Relaxed surfaces of YPS (Pnma)

Miller indices refer to the conventional cell with roughly a = 5.4 Å, b = 5.3 Å, c = 16.7 Å. A slab's termination, or an adsorbate's site, needn't be the most stable one. Unless it was free, the lattice is the bulk crystal's, which may come from another functional.

A (001) slab with NH3 added as an adsorbate (H3NP16S16Y16), relaxed in r2SCAN with the first 24 atoms held:
52
Lattice="5.3359 5.3781 0 -5.3359 5.3781 0 0 0 29.9938" pbc="T T F"
S -4.002 5.319 6.34
S 1.334 5.319 6.34
S -1.334 2.648 6.377
S -1.334 8.026 6.377
Y -1.334 5.331 7.102
Y 4.002 5.331 7.102
Y 1.334 2.623 7.291
Y 1.334 8.001 7.291
P -0.209 1.093 9.511
P -2.459 6.471 9.511
P -0.209 6.471 9.511
P 2.877 6.471 9.511
P -2.876 4.273 9.61
P 0.208 4.273 9.61
P 2.46 4.273 9.61
P 0.208 9.651 9.61
Y -1.334 2.762 11.872
Y -1.334 8.14 11.872
Y -4.002 5.437 12.023
Y 1.334 5.437 12.023
S 1.334 2.729 12.639
S 1.334 8.107 12.639
S -1.334 5.444 12.722
S 4.002 5.444 12.722
S -1.334 2.753 14.768
S -1.334 8.134 14.778
S -4.003 5.419 14.855
S 1.336 5.419 14.855
Y 1.335 2.75 15.47
Y 1.333 8.128 15.47
Y 4.002 5.447 15.627
Y -1.334 5.452 15.615
P 0.204 1.588 17.872
P -2.877 6.959 17.892
P 0.209 6.959 17.892
P 2.464 6.966 17.872
P -2.462 3.789 17.961
P -0.206 3.79 17.961
P 2.879 3.773 18.011
P -0.21 9.152 18.011
Y -4.003 5.313 20.171
Y 1.335 5.313 20.171
Y -1.335 2.639 20.348
Y -1.331 8.015 20.523
S -1.333 5.3 21.122
S 4.003 5.379 21.122
S 1.287 2.628 21.158
S 1.379 8.006 21.161
N -1.323 8.039 23.001
H -2.256 7.844 23.349
H -1.041 8.952 23.339
H -0.685 7.346 23.373
